Relaxed crystal structures

Hf5MnZn4 (P4/mmm), relaxed in r2SCAN:
{"group": "P4/mmm", "cell": {"a": 3.244, "c": 16.403}, "sites": [["Hf", "1a", 0, 0, 0], ["Hf", "2g", 0, 0, 0.2037], ["Hf", "2g", 0, 0, 0.4089], ["Mn", "1d", 0.5, 0.5, 0.5], ["Zn", "2h", 0.5, 0.5, 0.1014], ["Zn", "2h", 0.5, 0.5, 0.3052]]}

Hf (P63/mmc), relaxed in r2SCAN:
{"group": "P6_3/mmc", "cell": {"a": 3.198, "c": 5.047}, "sites": [["Hf", "2c", "1/3", "2/3", 0.25]]}

Cu4O3 (I41/amd), relaxed in r2SCAN:
{"group": "I4_1/amd", "origin": 2, "cell": {"a": 5.799, "c": 9.846}, "sites": [["Cu", "8c", 0, 0, 0], ["Cu", "8d", 0, 0, 0.5], ["O", "4a", 0, 0.75, 0.125], ["O", "8e", 0, 0.25, 0.1366]]}

MnCo2Ga3 (P4/mmm), relaxed in r2SCAN:
{"group": "P4/mmm", "cell": {"a": 2.803, "c": 9.469}, "sites": [["Mn", "1a", 0, 0, 0], ["Co", "2g", 0, 0, 0.346], ["Ga", "1d", 0.5, 0.5, 0.5], ["Ga", "2h", 0.5, 0.5, 0.1894]]}

MnCo2Ga3 (P4/mmm), no spin, relaxed in r2SCAN:
{"group": "P4/mmm", "cell": {"a": 2.848, "c": 8.655}, "sites": [["Mn", "1a", 0, 0, 0], ["Co", "2g", 0, 0, 0.3369], ["Ga", "1d", 0.5, 0.5, 0.5], ["Ga", "2h", 0.5, 0.5, 0.1692]]}

Co4GaGe3 (R3), relaxed in r2SCAN:
{"group": "R3", "cell": {"a": 6.487, "c": 8.068}, "sites": [["Co", "3a", 0, 0, 0], ["Co", "9b", 0.0124, 0.2566, 0.4792], ["Ga", "3a", 0, 0, 0.7016], ["Ge", "9b", 0.1021, 0.713, 0.913]]}

Co4GaGe3 (R3), relaxed in PBEsol:
{"group": "R3", "cell": {"a": 6.432, "c": 7.987}, "sites": [["Co", "3a", 0, 0, 0], ["Co", "9b", 0.0144, 0.2582, 0.4757], ["Ga", "3a", 0, 0, 0.6985], ["Ge", "9b", 0.1022, 0.7132, 0.9107]]}

Fe2Co3Al (Cmmm), relaxed in r2SCAN:
{"group": "Cmmm", "cell": {"a": 4.004, "b": 12.03, "c": 2.846}, "sites": [["Fe", "4i", 0, 0.3352, 0], ["Co", "2c", 0.5, 0, 0.5], ["Co", "4j", 0, 0.1711, 0.5], ["Al", "2a", 0, 0, 0]]}

Fe2Co3Al (P-3m1), relaxed in r2SCAN:
{"group": "P-3m1", "cell": {"a": 4.002, "c": 4.927}, "sites": [["Al", "1a", 0, 0, 0], ["Fe", "2d", "1/3", "2/3", 0.3269], ["Co", "1b", 0, 0, 0.5], ["Co", "2d", "1/3", "2/3", 0.8241]]}

Co4GaGe3 (R3), no spin, relaxed in r2SCAN:
{"group": "R3", "cell": {"a": 6.445, "c": 8.003}, "sites": [["Co", "3a", 0, 0, 0], ["Co", "9b", 0.0131, 0.258, 0.476], ["Ga", "3a", 0, 0, 0.6984], ["Ge", "9b", 0.1019, 0.7135, 0.911]]}
